Relaxed crystal structures

Mn3Zn2Ge5 (P4/mmm), relaxed in r2SCAN:
{"group": "P4/mmm", "cell": {"a": 3.715, "c": 11.809}, "sites": [["Mn", "1a", 0, 0, 0], ["Mn", "2h", 0.5, 0.5, 0.2995], ["Zn", "2g", 0, 0, 0.3841], ["Ge", "1d", 0.5, 0.5, 0.5], ["Ge", "4i", 0, 0.5, 0.1518]]}

Mn3Zn2Ge5 (Aem2), relaxed in r2SCAN:
{"group": "Aem2", "cell": {"a": 13.741, "b": 10.214, "c": 9.123}, "sites": [["Mn", "4c", 0.2439, 0.25, 0], ["Mn", "4c", 0.2498, 0.25, 0.2822], ["Mn", "8d", 0.0649, 0.1129, 0.6601], ["Mn", "8d", 0.4386, 0.107, 0.6507], ["Zn", "4c", 0.067, 0.25, 0.9039], ["Zn", "4c", 0.4225, 0.25, 0.8898], ["Zn", "8d", 0.2493, 0.0526, 0.4844], ["Ge", "4a", 0, 0, 0.4021], ["Ge", "4b", 0.5, 0, 0.3991], ["Ge", "4c", 0.1239, 0.25, 0.4543], ["Ge", "4c", 0.3821, 0.25, 0.4463], ["Ge", "8d", 0.1279, 0.112, 0.1505], ["Ge", "8d", 0.2553, 0.1081, 0.7688], ["Ge", "8d", 0.3664, 0.1162, 0.1422]]}

Mn3Zn2Ge5 (Cmcm), relaxed in r2SCAN:
{"group": "Cmcm", "cell": {"a": 3.988, "b": 45.058, "c": 3.992}, "sites": [["Mn", "4c", 0, 0.2504, 0.25], ["Mn", "4c", 0, 0.116, 0.25], ["Mn", "4c", 0, 0.3827, 0.25], ["Zn", "4c", 0, 0.7914, 0.25], ["Zn", "4c", 0, 0.6591, 0.25], ["Ge", "4c", 0, 0.7142, 0.25], ["Ge", "4c", 0, 0.8468, 0.25], ["Ge", "4c", 0, 0.5805, 0.25], ["Ge", "4c", 0, 0.4524, 0.25], ["Ge", "4c", 0, 0.9842, 0.25]]}

Mn3Zn2Ge5 (Cmcm), relaxed in r2SCAN:
{"group": "Cmcm", "cell": {"a": 3.975, "b": 88.253, "c": 3.981}, "sites": [["Mn", "4c", 0, 0.75, 0.25], ["Mn", "4c", 0, 0.6825, 0.25], ["Mn", "4c", 0, 0.8178, 0.25], ["Mn", "4c", 0, 0.6143, 0.25], ["Mn", "4c", 0, 0.8853, 0.25], ["Mn", "4c", 0, 0.0931, 0.25], ["Zn", "4c", 0, 0.2291, 0.25], ["Zn", "4c", 0, 0.2968, 0.25], ["Zn", "4c", 0, 0.1614, 0.25], ["Zn", "4c", 0, 0.3641, 0.25], ["Ge", "4c", 0, 0.2686, 0.25], ["Ge", "4c", 0, 0.2009, 0.25], ["Ge", "4c", 0, 0.3361, 0.25], ["Ge", "4c", 0, 0.1329, 0.25], ["Ge", "4c", 0, 0.4056, 0.25], ["Ge", "4c", 0, 0.9263, 0.25], ["Ge", "4c", 0, 0.0569, 0.25], ["Ge", "4c", 0, 0.5406, 0.25], ["Ge", "4c", 0, 0.4756, 0.25], ["Ge", "4c", 0, 0.9919, 0.25]]}

Mn3Zn2Ge5 (P3), relaxed in r2SCAN:
{"group": "P3", "cell": {"a": 7.081, "c": 27.953}, "sites": [["Mn", "1b", "1/3", "2/3", -0.0003], ["Mn", "1c", "2/3", "1/3", 0], ["Mn", "3d", 0.2579, 0.0001, 0.0508], ["Ge", "3d", 0.6139, 0.0002, 0.0513], ["Mn", "1b", "1/3", "2/3", 0.094], ["Mn", "1c", "2/3", "1/3", 0.0942], ["Mn", "3d", 0.7584, 0.0003, 0.1415], ["Ge", "3d", 0.3965, 0, 0.1401], ["Mn", "1b", "1/3", "2/3", 0.1849], ["Mn", "1c", "2/3", "1/3", 0.1854], ["Mn", "3d", 0.2416, 0.0001, 0.2288], ["Ge", "3d", 0.6035, 0.0001, 0.2306], ["Mn", "1b", "1/3", "2/3", 0.277], ["Mn", "1c", "2/3", "1/3", 0.2796], ["Mn", "3d", 0.7627, 0.0042, 0.3167], ["Ge", "3d", 0.4022, -0.0025, 0.3236], ["Mn", "1b", "1/3", "2/3", 0.3783], ["Zn", "3d", 0.767, 0.8182, 0.4024], ["Zn", "3d", 0.9074, 0.5245, 0.4063], ["Zn", "1a", 0, 0, 0.4832], ["Zn", "3d", 0.4257, 0.1423, 0.4867], ["Zn", "3d", 0.5643, 0.847, 0.4801], ["Ge", "1a", 0, 0, 0.5718], ["Zn", "1b", "1/3", "2/3", 0.5612], ["Ge", "1c", "2/3", "1/3", 0.5675], ["Ge", "3d", 0.3321, -0.0109, 0.5943], ["Ge", "3d", 0.3354, 0.0021, 0.6838], ["Ge", "1a", 0, 0, 0.7125], ["Ge", "1b", "1/3", "2/3", 0.7124], ["Ge", "1c", "2/3", "1/3", 0.7134], ["Ge", "1a", 0, 0, 0.8009], ["Ge", "1b", "1/3", "2/3", 0.8006], ["Ge", "1c", "2/3", "1/3", 0.8014], ["Ge", "3d", 0.6661, -0.0008, 0.8294], ["Ge", "3d", 0.6613, -0.0007, 0.918], ["Ge", "3d", 0.3264, 0.0009, 0.9532]]}

Mn3Zn2Ge5 (Cmcm), relaxed in r2SCAN:
{"group": "Cmcm", "cell": {"a": 3.977, "b": 175.024, "c": 3.98}, "sites": [["Mn", "4c", 0, 0.7328, 0.25], ["Mn", "4c", 0, 0.7672, 0.25], ["Mn", "4c", 0, 0.7126, 0.25], ["Mn", "4c", 0, 0.7874, 0.25], ["Mn", "4c", 0, 0.6783, 0.25], ["Mn", "4c", 0, 0.8217, 0.25], ["Mn", "4c", 0, 0.6581, 0.25], ["Mn", "4c", 0, 0.8419, 0.25], ["Mn", "4c", 0, 0.6238, 0.25], ["Mn", "4c", 0, 0.8763, 0.25], ["Mn", "4c", 0, 0.6037, 0.25], ["Mn", "4c", 0, 0.8964, 0.25], ["Zn", "4c", 0, 0.2565, 0.25], ["Zn", "4c", 0, 0.2227, 0.25], ["Zn", "4c", 0, 0.298, 0.25], ["Zn", "4c", 0, 0.1889, 0.25], ["Zn", "4c", 0, 0.3318, 0.25], ["Zn", "4c", 0, 0.1475, 0.25], ["Zn", "4c", 0, 0.3656, 0.25], ["Zn", "4c", 0, 0.1138, 0.25], ["Ge", "4c", 0, 0.2423, 0.25], ["Ge", "4c", 0, 0.2773, 0.25], ["Ge", "4c", 0, 0.2031, 0.25], ["Ge", "4c", 0, 0.3122, 0.25], ["Ge", "4c", 0, 0.1682, 0.25], ["Ge", "4c", 0, 0.3514, 0.25], ["Ge", "4c", 0, 0.1332, 0.25], ["Ge", "4c", 0, 0.3863, 0.25], ["Ge", "4c", 0, 0.0942, 0.25], ["Ge", "4c", 0, 0.5856, 0.25], ["Ge", "4c", 0, 0.4225, 0.25], ["Ge", "4c", 0, 0.9307, 0.25], ["Ge", "4c", 0, 0.0612, 0.25], ["Ge", "4c", 0, 0.553, 0.25], ["Ge", "4c", 0, 0.4551, 0.25], ["Ge", "4c", 0, 0.9633, 0.25], ["Ge", "4c", 0, 0.0286, 0.25], ["Ge", "4c", 0, 0.5204, 0.25], ["Ge", "4c", 0, 0.4878, 0.25], ["Ge", "4c", 0, 0.9959, 0.25]]}

Mn3Zn2Ge5 (Cmcm), relaxed in r2SCAN:
{"group": "Cmcm", "cell": {"a": 3.907, "b": 44.625, "c": 3.936}, "sites": [["Mn", "4c", 0, 0.7505, 0.25], ["Mn", "4c", 0, 0.6678, 0.25], ["Mn", "4c", 0, 0.83, 0.25], ["Zn", "4c", 0, 0.2094, 0.25], ["Zn", "4c", 0, 0.3777, 0.25], ["Ge", "4c", 0, 0.2907, 0.25], ["Ge", "4c", 0, 0.1315, 0.25], ["Ge", "4c", 0, 0.9167, 0.25], ["Ge", "4c", 0, 0.0491, 0.25], ["Ge", "4c", 0, 0.5162, 0.25]]}

Mn3Zn2Ge5 (Amm2), relaxed in r2SCAN:
{"group": "Amm2", "cell": {"a": 3.943, "b": 3.939, "c": 184.753}, "sites": [["Mn", "2a", 0, 0, 0], ["Mn", "2b", 0.5, 0.5, -0.0001], ["Ge", "2a", 0, 0.5, 0.0096], ["Zn", "2b", 0.5, 0, 0.0097], ["Mn", "2a", 0, 0, 0.0194], ["Mn", "2b", 0.5, 0.5, 0.0193], ["Ge", "2b", 0.5, 0, 0.0284], ["Mn", "2a", 0, 0.5, 0.031], ["Mn", "2b", 0.5, 0, 0.0421], ["Ge", "2a", 0, 0.5, 0.0446], ["Mn", "2a", 0, 0, 0.0542], ["Mn", "2b", 0.5, 0.5, 0.0534], ["Zn", "2a", 0, 0.5, 0.0638], ["Zn", "2b", 0.5, 0, 0.0638], ["Mn", "2a", 0, 0, 0.0737], ["Zn", "2b", 0.5, 0.5, 0.0735], ["Zn", "2a", 0, 0.5, 0.0834], ["Zn", "2b", 0.5, 0, 0.0834], ["Mn", "2a", 0, 0, 0.0931], ["Zn", "2b", 0.5, 0.5, 0.0931], ["Zn", "2a", 0, 0.5, 0.103], ["Zn", "2b", 0.5, 0, 0.103], ["Mn", "2a", 0, 0, 0.1128], ["Zn", "2b", 0.5, 0.5, 0.1129], ["Zn", "2a", 0, 0.5, 0.1226], ["Zn", "2b", 0.5, 0, 0.1226], ["Mn", "2a", 0, 0, 0.1323], ["Zn", "2b", 0.5, 0.5, 0.1325], ["Zn", "2a", 0, 0.5, 0.1422], ["Zn", "2b", 0.5, 0, 0.1422], ["Mn", "2a", 0, 0, 0.1518], ["Mn", "2b", 0.5, 0.5, 0.1526], ["Ge", "2a", 0, 0.5, 0.1614], ["Mn", "2b", 0.5, 0, 0.1638], ["Mn", "2a", 0, 0.5, 0.175], ["Ge", "2b", 0.5, 0, 0.1775], ["Mn", "2a", 0, 0, 0.1864], ["Mn", "2b", 0.5, 0.5, 0.1864], ["Ge", "2a", 0, 0.5, 0.1954], ["Mn", "2b", 0.5, 0, 0.1979], ["Mn", "2a", 0, 0.5, 0.209], ["Ge", "2b", 0.5, 0, 0.2116], ["Mn", "2a", 0, 0, 0.2206], ["Mn", "2b", 0.5, 0.5, 0.2208], ["Ge", "2a", 0, 0.5, 0.2304], ["Zn", "2b", 0.5, 0, 0.2303], ["Mn", "2a", 0, 0, 0.24], ["Mn", "2b", 0.5, 0.5, 0.2401], ["Ge", "2b", 0.5, 0, 0.2491], ["Ge", "2a", 0, 0, 0.2572], ["Ge", "2a", 0, 0.5, 0.265], ["Ge", "2b", 0.5, 0.5, 0.2728], ["Ge", "2b", 0.5, 0, 0.2806], ["Ge", "2a", 0, 0, 0.2884], ["Ge", "2a", 0, 0.5, 0.2962], ["Ge", "2b", 0.5, 0.5, 0.3039], ["Ge", "2b", 0.5, 0, 0.3117], ["Ge", "2a", 0, 0, 0.3195], ["Ge", "2a", 0, 0.5, 0.3273], ["Ge", "2b", 0.5, 0.5, 0.335], ["Ge", "2b", 0.5, 0, 0.3428], ["Ge", "2a", 0, 0, 0.3506], ["Ge", "2a", 0, 0.5, 0.3584], ["Ge", "2b", 0.5, 0.5, 0.3661], ["Ge", "2b", 0.5, 0, 0.3739], ["Ge", "2a", 0, 0, 0.3817], ["Ge", "2a", 0, 0.5, 0.3895], ["Ge", "2b", 0.5, 0.5, 0.3972], ["Ge", "2b", 0.5, 0, 0.405], ["Ge", "2a", 0, 0, 0.4128], ["Ge", "2a", 0, 0.5, 0.4205], ["Ge", "2b", 0.5, 0.5, 0.4283], ["Ge", "2b", 0.5, 0, 0.4361], ["Ge", "2a", 0, 0, 0.4439], ["Ge", "2a", 0, 0.5, 0.4517], ["Ge", "2b", 0.5, 0.5, 0.4594], ["Ge", "2b", 0.5, 0, 0.4672], ["Ge", "2a", 0, 0, 0.475], ["Ge", "2a", 0, 0.5, 0.4828], ["Ge", "2b", 0.5, 0.5, 0.4909]]}

Mn3Zn2Ge5 (P212121), relaxed in r2SCAN:
{"group": "P2_12_12_1", "cell": {"a": 5.034, "b": 5.036, "c": 24.838}, "sites": [["Mn", "4a", 0.0736, 0.1071, 0.1205], ["Mn", "4a", 0.1251, 0.1226, 0.7183], ["Mn", "4a", 0.1952, 0.1007, 0.5223], ["Zn", "4a", 0.0296, 0.571, 0.5749], ["Zn", "4a", 0.1058, 0.0798, 0.3171], ["Ge", "4a", 0.0219, 0.0932, 0.4208], ["Ge", "4a", 0.0625, 0.5595, 0.8815], ["Ge", "4a", 0.1094, 0.6226, 0.6884], ["Ge", "4a", 0.1223, 0.5691, 0.2845], ["Ge", "4a", 0.1789, 0.5957, 0.4732]]}

Mn3Zn2Ge5 (Amm2), relaxed in r2SCAN:
{"group": "Amm2", "cell": {"a": 3.957, "b": 3.955, "c": 177.908}, "sites": [["Mn", "2a", 0, 0, 0], ["Mn", "2a", 0, 0, 0.0202], ["Mn", "2a", 0, 0, 0.0406], ["Mn", "2a", 0, 0, 0.061], ["Mn", "2a", 0, 0, 0.0814], ["Mn", "2a", 0, 0, 0.1016], ["Mn", "2a", 0, 0, 0.1357], ["Mn", "2a", 0, 0, 0.1567], ["Mn", "2a", 0, 0, 0.1777], ["Mn", "2a", 0, 0, 0.1988], ["Mn", "2a", 0, 0, 0.2198], ["Mn", "2a", 0, 0, 0.241], ["Mn", "2b", 0.5, 0, 0.5], ["Mn", "2b", 0.5, 0, 0.5203], ["Mn", "2b", 0.5, 0, 0.5406], ["Mn", "2b", 0.5, 0, 0.561], ["Mn", "2b", 0.5, 0, 0.5814], ["Mn", "2b", 0.5, 0, 0.6017], ["Mn", "2b", 0.5, 0, 0.6357], ["Mn", "2b", 0.5, 0, 0.6567], ["Mn", "2b", 0.5, 0, 0.6777], ["Mn", "2b", 0.5, 0, 0.6987], ["Mn", "2b", 0.5, 0, 0.7198], ["Mn", "2b", 0.5, 0, 0.7411], ["Zn", "2a", 0, 0, 0.489], ["Zn", "2a", 0, 0, 0.5101], ["Zn", "2a", 0, 0, 0.5304], ["Zn", "2a", 0, 0, 0.5508], ["Zn", "2a", 0, 0, 0.5712], ["Zn", "2a", 0, 0, 0.5915], ["Zn", "2a", 0, 0, 0.6249], ["Zn", "2a", 0, 0, 0.7511], ["Zn", "2b", 0.5, 0, 0.1122], ["Zn", "2b", 0.5, 0, 0.1462], ["Zn", "2b", 0.5, 0, 0.1672], ["Zn", "2b", 0.5, 0, 0.1882], ["Zn", "2b", 0.5, 0, 0.2093], ["Zn", "2b", 0.5, 0, 0.2303], ["Zn", "2b", 0.5, 0, 0.252], ["Zn", "2b", 0.5, 0, 0.9901], ["Ge", "2a", 0, 0, 0.2612], ["Ge", "2a", 0, 0, 0.294], ["Ge", "2a", 0, 0, 0.3262], ["Ge", "2a", 0, 0, 0.3585], ["Ge", "2a", 0, 0, 0.3907], ["Ge", "2a", 0, 0, 0.4229], ["Ge", "2a", 0, 0, 0.4551], ["Ge", "2a", 0, 0, 0.611], ["Ge", "2a", 0, 0, 0.6459], ["Ge", "2a", 0, 0, 0.6672], ["Ge", "2a", 0, 0, 0.6882], ["Ge", "2a", 0, 0, 0.7093], ["Ge", "2a", 0, 0, 0.7305], ["Ge", "2a", 0, 0, 0.7698], ["Ge", "2a", 0, 0, 0.8021], ["Ge", "2a", 0, 0, 0.8343], ["Ge", "2a", 0, 0, 0.8665], ["Ge", "2a", 0, 0, 0.8987], ["Ge", "2a", 0, 0, 0.9309], ["Ge", "2a", 0, 0, 0.9632], ["Ge", "2b", 0.5, 0, 0.0101], ["Ge", "2b", 0.5, 0, 0.0304], ["Ge", "2b", 0.5, 0, 0.0508], ["Ge", "2b", 0.5, 0, 0.0711], ["Ge", "2b", 0.5, 0, 0.0916], ["Ge", "2b", 0.5, 0, 0.1263], ["Ge", "2b", 0.5, 0, 0.286], ["Ge", "2b", 0.5, 0, 0.3182], ["Ge", "2b", 0.5, 0, 0.3504], ["Ge", "2b", 0.5, 0, 0.3826], ["Ge", "2b", 0.5, 0, 0.4148], ["Ge", "2b", 0.5, 0, 0.4471], ["Ge", "2b", 0.5, 0, 0.4798], ["Ge", "2b", 0.5, 0, 0.7779], ["Ge", "2b", 0.5, 0, 0.8101], ["Ge", "2b", 0.5, 0, 0.8424], ["Ge", "2b", 0.5, 0, 0.8746], ["Ge", "2b", 0.5, 0, 0.9068], ["Ge", "2b", 0.5, 0, 0.939], ["Ge", "2b", 0.5, 0, 0.9713]]}

Mn3Zn2Ge5 (Cmcm), relaxed in r2SCAN:
{"group": "Cmcm", "cell": {"a": 3.96, "b": 177.181, "c": 3.962}, "sites": [["Mn", "4c", 0, 0.2397, 0.25], ["Mn", "4c", 0, 0.2603, 0.25], ["Mn", "4c", 0, 0.2194, 0.25], ["Mn", "4c", 0, 0.2806, 0.25], ["Mn", "4c", 0, 0.199, 0.25], ["Mn", "4c", 0, 0.301, 0.25], ["Mn", "4c", 0, 0.1786, 0.25], ["Mn", "4c", 0, 0.3214, 0.25], ["Mn", "4c", 0, 0.1581, 0.25], ["Mn", "4c", 0, 0.3417, 0.25], ["Mn", "4c", 0, 0.1379, 0.25], ["Mn", "4c", 0, 0.3622, 0.25], ["Zn", "4c", 0, 0.75, 0.25], ["Zn", "4c", 0, 0.7704, 0.25], ["Zn", "4c", 0, 0.7908, 0.25], ["Zn", "4c", 0, 0.8112, 0.25], ["Zn", "4c", 0, 0.8316, 0.25], ["Zn", "4c", 0, 0.852, 0.25], ["Zn", "4c", 0, 0.8731, 0.25], ["Zn", "4c", 0, 0.628, 0.25], ["Ge", "4c", 0, 0.7297, 0.25], ["Ge", "4c", 0, 0.7092, 0.25], ["Ge", "4c", 0, 0.6888, 0.25], ["Ge", "4c", 0, 0.6684, 0.25], ["Ge", "4c", 0, 0.648, 0.25], ["Ge", "4c", 0, 0.3824, 0.25], ["Ge", "4c", 0, 0.6092, 0.25], ["Ge", "4c", 0, 0.101, 0.25], ["Ge", "4c", 0, 0.9071, 0.25], ["Ge", "4c", 0, 0.4152, 0.25], ["Ge", "4c", 0, 0.5768, 0.25], ["Ge", "4c", 0, 0.0687, 0.25], ["Ge", "4c", 0, 0.9394, 0.25], ["Ge", "4c", 0, 0.4475, 0.25], ["Ge", "4c", 0, 0.5444, 0.25], ["Ge", "4c", 0, 0.0364, 0.25], ["Ge", "4c", 0, 0.9717, 0.25], ["Ge", "4c", 0, 0.4798, 0.25], ["Ge", "4c", 0, 0.5121, 0.25], ["Ge", "4c", 0, 0.004, 0.25]]}

Mn3Zn2Ge5 (Cmmm), relaxed in r2SCAN:
{"group": "Cmmm", "cell": {"a": 3.957, "b": 177.102, "c": 3.965}, "sites": [["Mn", "2a", 0, 0, 0], ["Mn", "2c", 0.5, 0, 0.5], ["Mn", "4i", 0, 0.0205, 0], ["Mn", "4j", 0, 0.4795, 0.5], ["Mn", "4i", 0, 0.0409, 0], ["Mn", "4j", 0, 0.4591, 0.5], ["Mn", "4i", 0, 0.0614, 0], ["Mn", "4j", 0, 0.4386, 0.5], ["Mn", "4i", 0, 0.0818, 0], ["Mn", "4j", 0, 0.4183, 0.5], ["Mn", "4i", 0, 0.1023, 0], ["Mn", "4j", 0, 0.3979, 0.5], ["Mn", "4i", 0, 0.1229, 0], ["Zn", "4j", 0, 0.0102, 0.5], ["Zn", "4j", 0, 0.0307, 0.5], ["Zn", "4j", 0, 0.0512, 0.5], ["Zn", "4j", 0, 0.0716, 0.5], ["Zn", "4j", 0, 0.092, 0.5], ["Zn", "4j", 0, 0.1128, 0.5], ["Zn", "4i", 0, 0.3876, 0], ["Zn", "4j", 0, 0.377, 0.5], ["Ge", "4i", 0, 0.4898, 0], ["Ge", "4i", 0, 0.4693, 0], ["Ge", "4i", 0, 0.4488, 0], ["Ge", "4i", 0, 0.4284, 0], ["Ge", "4i", 0, 0.4079, 0], ["Ge", "4i", 0, 0.3676, 0], ["Ge", "4i", 0, 0.1408, 0], ["Ge", "4j", 0, 0.1489, 0.5], ["Ge", "4j", 0, 0.343, 0.5], ["Ge", "4i", 0, 0.3349, 0], ["Ge", "4i", 0, 0.1732, 0], ["Ge", "4j", 0, 0.1813, 0.5], ["Ge", "4j", 0, 0.3106, 0.5], ["Ge", "4i", 0, 0.3025, 0], ["Ge", "4i", 0, 0.2055, 0], ["Ge", "4j", 0, 0.2136, 0.5], ["Ge", "4j", 0, 0.2783, 0.5], ["Ge", "4i", 0, 0.2702, 0], ["Ge", "4i", 0, 0.2379, 0], ["Ge", "4j", 0, 0.246, 0.5]]}

Mn3Zn2Ge5 (P21/m), relaxed in r2SCAN:
{"group": "P2_1/m", "cell": {"a": 5.86, "b": 5.641, "c": 19.888, "beta": 98.4}, "sites": [["Mn", "4f", 0.037, 0.0002, 0.0727], ["Mn", "4f", 0.1102, -0.0003, 0.2186], ["Mn", "4f", 0.1851, 0.5002, 0.3667], ["Zn", "2e", 0.2278, 0.25, 0.8537], ["Zn", "2e", 0.5458, 0.25, 0.7095], ["Zn", "2e", 0.6944, 0.25, 1.0009], ["Zn", "2e", 0.8413, 0.25, 0.2905], ["Ge", "2e", 0.0613, 0.25, 0.5619], ["Ge", "2e", 0.1256, 0.25, 0.711], ["Ge", "2e", 0.2743, 0.25, 0.9973], ["Ge", "2e", 0.3616, 0.25, 0.1453], ["Ge", "2e", 0.4215, 0.25, 0.2909], ["Ge", "2e", 0.4916, 0.25, 0.5662], ["Ge", "2e", 0.5016, 0.25, 0.4388], ["Ge", "2e", 0.6461, 0.25, 0.8545], ["Ge", "2e", 0.794, 0.25, 0.1461], ["Ge", "2e", 0.9276, 0.25, 0.4339]]}

MnGe2 (Pmmm), relaxed in r2SCAN:
{"group": "Pmmm", "cell": {"a": 2.747, "b": 3.286, "c": 5.479}, "sites": [["Mn", "1a", 0, 0, 0], ["Ge", "2t", 0.5, 0.5, 0.2736]]}
